Relaxed structures: Pm-3m TmMg(110) on R-3m Bi2GeTe4(0001)

4 cells of TmMg(110) on 5 of Bi2GeTe4(0001), with [001] along [10-10]; the film is strained by +2.5% and +0.4% in the plane and −0.2% along its normal. The learned potential PET-MAD placed the film on the substrate, for up to three pairs of terminations. DFT then relaxed up to 6 Å on each side of the interface, with the rest of the substrate held and the rest of the film rigid, and the same atoms of each slab alone.

The interface (20 Bi, 10 Ge, 20 Mg, 40 Te and 20 Tm atoms), relaxed in r2SCAN+rVV10:
110
Lattice="0 7.5043 0 -10.8315 -3.7521 0 0 0 51.84" pbc="T T F"
Te -8.662 -2.5 6.73
Te -10.829 1.252 6.73
Te -6.496 1.252 6.73
Te -2.163 1.252 6.73
Te -4.33 5.005 6.73
Bi -10.826 -3.751 8.473
Bi -8.66 0.001 8.473
Bi -4.327 0.001 8.473
Bi -6.493 3.754 8.473
Bi -2.161 3.754 8.473
Te -10.829 -1.249 10.581
Te -6.497 -1.249 10.581
Te -8.663 2.503 10.581
Te -4.331 2.503 10.581
Te -2.164 6.255 10.581
Ge -8.665 -2.501 12.218
Ge -6.499 1.251 12.218
Ge -2.166 1.251 12.218
Ge -4.333 5.003 12.218
Ge 0 5.003 12.218
Te -8.665 0 13.865
Te -4.333 0 13.865
Te 0 0 13.865
Te -6.499 3.752 13.865
Te -2.166 3.752 13.865
Bi -6.499 -1.251 15.958
Bi -8.665 2.501 15.958
Bi -4.333 2.501 15.958
Bi 0 2.501 15.958
Bi -2.166 6.254 15.958
Te -8.665 -2.501 17.703
Te -6.499 1.251 17.703
Te -2.166 1.251 17.703
Te -4.333 5.003 17.703
Te 0 5.003 17.703
Te -8.665 0 20.825
Te -4.333 0 20.825
Te 0 0 20.825
Te -6.499 3.752 20.825
Te -2.166 3.752 20.825
Bi -6.499 -1.251 22.57
Bi -8.665 2.501 22.57
Bi -4.333 2.501 22.57
Bi 0 2.501 22.57
Bi -2.166 6.254 22.57
Te -8.665 -2.501 24.663
Te -6.499 1.251 24.663
Te -2.166 1.251 24.663
Te -4.333 5.003 24.663
Te 0 5.003 24.663
Ge -8.665 0 26.31
Ge -4.333 0 26.31
Ge 0 0 26.31
Ge -6.499 3.752 26.31
Ge -2.166 3.752 26.31
Te -4.387 2.535 27.873
Te -2.144 6.152 27.925
Te -10.812 -1.182 28.032
Te -6.419 -1.209 28.018
Te -8.676 2.576 28.028
Bi -8.654 -2.459 29.868
Bi -10.817 1.34 29.931
Bi -6.001 1.16 30.044
Bi -4.166 5.168 30.074
Bi -3.11 0.413 30.987
Te -8.644 0.1 31.908
Te -10.672 -3.508 32.007
Te -6.461 3.711 32.012
Te -2.025 3.944 32.022
Mg -4.604 1.362 33.18
Tm -8.3 -2.166 33.913
Tm -2.679 6.058 34.022
Tm -1.696 1.786 34.065
Tm -7.615 1.757 34.221
Mg -10.46 0.276 34.327
Mg -5.003 3.799 34.522
Te -5.733 -0.728 34.559
Mg -10.457 3.262 34.645
Tm -4.719 1.602 36.629
Mg -2.102 3.764 36.685
Mg -1.978 -0.153 36.828
Mg -7.459 3.661 36.77
Tm -10.245 -1.932 36.887
Mg -7.55 -0.223 36.875
Tm -10.114 1.66 37.046
Tm -4.758 5.474 37.081
Tm -7.49 -2.015 39.504
Mg -10.197 -0.139 39.504
Mg -4.782 -0.139 39.504
Tm -7.49 1.737 39.504
Tm -2.074 1.737 39.504
Mg -10.197 3.613 39.504
Mg -4.782 3.613 39.504
Tm -2.074 5.489 39.504
Mg -7.484 -0.139 42.148
Mg -2.068 -0.139 42.148
Mg -7.484 3.613 42.148
Mg -2.068 3.613 42.148
Tm -10.196 -2.015 42.241
Tm -10.196 1.737 42.241
Tm -4.78 1.737 42.241
Tm -4.78 5.489 42.241
Tm -7.487 -2.014 44.76
Tm -7.487 1.738 44.76
Tm -2.072 1.738 44.76
Tm -2.072 5.49 44.76
Mg -10.195 -0.138 44.933
Mg -4.779 -0.138 44.933
Mg -10.195 3.614 44.933
Mg -4.779 3.614 44.933

The strained slab of Pm-3m TmMg(110) alone (20 Mg and 20 Tm atoms), relaxed in r2SCAN+rVV10:
40
Lattice="0 7.5043 0 -10.8315 -3.7521 0 0 0 24" pbc="T T F"
Mg -10.226 0.071 6.593
Mg -4.81 0.07 6.593
Mg -10.226 3.822 6.593
Mg -4.81 3.822 6.592
Tm -7.518 -1.806 6.894
Tm -7.518 1.947 6.894
Tm -2.102 1.947 6.894
Tm -2.102 5.698 6.894
Tm -10.226 -1.806 9.245
Tm -10.226 1.946 9.245
Tm -4.81 1.947 9.245
Tm -4.81 5.698 9.245
Mg -7.518 0.07 9.436
Mg -2.102 0.07 9.436
Mg -7.518 3.822 9.436
Mg -2.102 3.822 9.436
Tm -7.519 -1.806 11.999
Mg -10.227 0.07 11.999
Mg -4.812 0.07 11.999
Tm -7.519 1.946 11.999
Tm -2.104 1.946 11.999
Mg -10.227 3.822 11.999
Mg -4.812 3.822 11.999
Tm -2.104 5.698 11.999
Mg -7.513 0.07 14.643
Mg -2.098 0.07 14.643
Mg -7.513 3.822 14.643
Mg -2.098 3.822 14.643
Tm -10.226 -1.806 14.736
Tm -10.226 1.946 14.736
Tm -4.81 1.946 14.736
Tm -4.81 5.699 14.736
Tm -7.517 -1.805 17.255
Tm -7.517 1.947 17.255
Tm -2.101 1.947 17.255
Tm -2.101 5.699 17.255
Mg -10.225 0.072 17.428
Mg -4.809 0.072 17.428
Mg -10.225 3.824 17.428
Mg -4.809 3.824 17.428
